Relaxed structures: HfSnO4

Hydrostatic pressure was applied to HfSnO4. The atoms and the lattice relaxed at each pressure.

HfSnO4 (Cmmm), relaxed in sX-LDA (VASP):
{"group": "Cmmm", "cell": {"a": 6.65, "b": 6.69, "c": 3.145}, "sites": [["Hf", "2a", 0, 0, 0], ["O", "4h", 0.1945, 0, 0.5], ["O", "4i", 0, 0.3051, 0], ["Sn", "2c", 0, 0.5, 0.5]]}

HfSnO4 (Cmmm), at 2.5 GPa, relaxed in r2SCAN (VASP):
{"group": "Cmmm", "cell": {"a": 6.738, "b": 6.789, "c": 3.19}, "sites": [["Hf", "2a", 0, 0, 0], ["O", "4h", 0.195, 0, 0.5], ["O", "4i", 0, 0.3052, 0], ["Sn", "2c", 0, 0.5, 0.5]]}

HfSnO4 (Cmmm), at 2.5 GPa, relaxed in LDA (GPAW):
{"group": "Cmmm", "cell": {"a": 6.685, "b": 6.735, "c": 3.163}, "sites": [["Hf", "2a", 0, 0, 0], ["O", "4h", 0.196, 0, 0.5], ["O", "4i", 0, 0.306, 0], ["Sn", "2c", 0, 0.5, 0.5]]}

HfSnO4 (Cmmm), at 2.5 GPa, relaxed in TM (VASP):
{"group": "Cmmm", "cell": {"a": 6.755, "b": 6.806, "c": 3.203}, "sites": [["Hf", "2a", 0, 0, 0], ["O", "4h", 0.1945, 0, 0.5], ["O", "4i", 0, 0.3047, 0], ["Sn", "2c", 0, 0.5, 0.5]]}

HfSnO4 (Cmmm), at 2.5 GPa, relaxed in HSE06 (VASP):
{"group": "Cmmm", "cell": {"a": 6.729, "b": 6.78, "c": 3.183}, "sites": [["Hf", "2a", 0, 0, 0], ["O", "4h", 0.195, 0, 0.5], ["O", "4i", 0, 0.3058, 0], ["Sn", "2c", 0, 0.5, 0.5]]}

HfSnO4 (Cmmm), at 2.5 GPa, relaxed in sX-LDA (VASP):
{"group": "Cmmm", "cell": {"a": 6.624, "b": 6.665, "c": 3.139}, "sites": [["Hf", "2a", 0, 0, 0], ["O", "4h", 0.1947, 0, 0.5], ["O", "4i", 0, 0.305, 0], ["Sn", "2c", 0, 0.5, 0.5]]}

HfSnO4 (Cmmm), at 5 GPa, relaxed in r2SCAN (VASP):
{"group": "Cmmm", "cell": {"a": 6.709, "b": 6.762, "c": 3.183}, "sites": [["Hf", "2a", 0, 0, 0], ["O", "4h", 0.1952, 0, 0.5], ["O", "4i", 0, 0.3051, 0], ["Sn", "2c", 0, 0.5, 0.5]]}

HfSnO4 (Cmmm), at 5 GPa, relaxed in LDA (GPAW):
{"group": "Cmmm", "cell": {"a": 6.657, "b": 6.708, "c": 3.156}, "sites": [["Hf", "2a", 0, 0, 0], ["O", "4h", 0.1962, 0, 0.5], ["O", "4i", 0, 0.306, 0], ["Sn", "2c", 0, 0.5, 0.5]]}

HfSnO4 (Cmmm), at 5 GPa, relaxed in TM (VASP):
{"group": "Cmmm", "cell": {"a": 6.726, "b": 6.778, "c": 3.196}, "sites": [["Hf", "2a", 0, 0, 0], ["O", "4h", 0.1948, 0, 0.5], ["O", "4i", 0, 0.3046, 0], ["Sn", "2c", 0, 0.5, 0.5]]}

HfSnO4 (Cmmm), at 5 GPa, relaxed in HSE06 (VASP):
{"group": "Cmmm", "cell": {"a": 6.7, "b": 6.752, "c": 3.176}, "sites": [["Hf", "2a", 0, 0, 0], ["O", "4h", 0.1953, 0, 0.5], ["O", "4i", 0, 0.3057, 0], ["Sn", "2c", 0, 0.5, 0.5]]}

HfSnO4 (Cmmm), at 5 GPa, relaxed in sX-LDA (VASP):
{"group": "Cmmm", "cell": {"a": 6.599, "b": 6.641, "c": 3.133}, "sites": [["Hf", "2a", 0, 0, 0], ["O", "4h", 0.1949, 0, 0.5], ["O", "4i", 0, 0.305, 0], ["Sn", "2c", 0, 0.5, 0.5]]}

HfSnO4 (Cmmm), at 7.5 GPa, relaxed in r2SCAN (VASP):
{"group": "Cmmm", "cell": {"a": 6.682, "b": 6.735, "c": 3.176}, "sites": [["Hf", "2a", 0, 0, 0], ["O", "4h", 0.1954, 0, 0.5], ["O", "4i", 0, 0.305, 0], ["Sn", "2c", 0, 0.5, 0.5]]}

HfSnO4 (Cmmm), at 7.5 GPa, relaxed in LDA (GPAW):
{"group": "Cmmm", "cell": {"a": 6.63, "b": 6.682, "c": 3.149}, "sites": [["Hf", "2a", 0, 0, 0], ["O", "4h", 0.1964, 0, 0.5], ["O", "4i", 0, 0.3059, 0], ["Sn", "2c", 0, 0.5, 0.5]]}

HfSnO4 (Cmmm), at 7.5 GPa, relaxed in TM (VASP):
{"group": "Cmmm", "cell": {"a": 6.699, "b": 6.751, "c": 3.188}, "sites": [["Hf", "2a", 0, 0, 0], ["O", "4h", 0.195, 0, 0.5], ["O", "4i", 0, 0.3046, 0], ["Sn", "2c", 0, 0.5, 0.5]]}

HfSnO4 (Cmmm), at 7.5 GPa, relaxed in HSE06 (VASP):
{"group": "Cmmm", "cell": {"a": 6.673, "b": 6.725, "c": 3.17}, "sites": [["Hf", "2a", 0, 0, 0], ["O", "4h", 0.1955, 0, 0.5], ["O", "4i", 0, 0.3056, 0], ["Sn", "2c", 0, 0.5, 0.5]]}

HfSnO4 (Cmmm), at 7.5 GPa, relaxed in sX-LDA (VASP):
{"group": "Cmmm", "cell": {"a": 6.575, "b": 6.618, "c": 3.127}, "sites": [["Hf", "2a", 0, 0, 0], ["O", "4h", 0.195, 0, 0.5], ["O", "4i", 0, 0.3049, 0], ["Sn", "2c", 0, 0.5, 0.5]]}
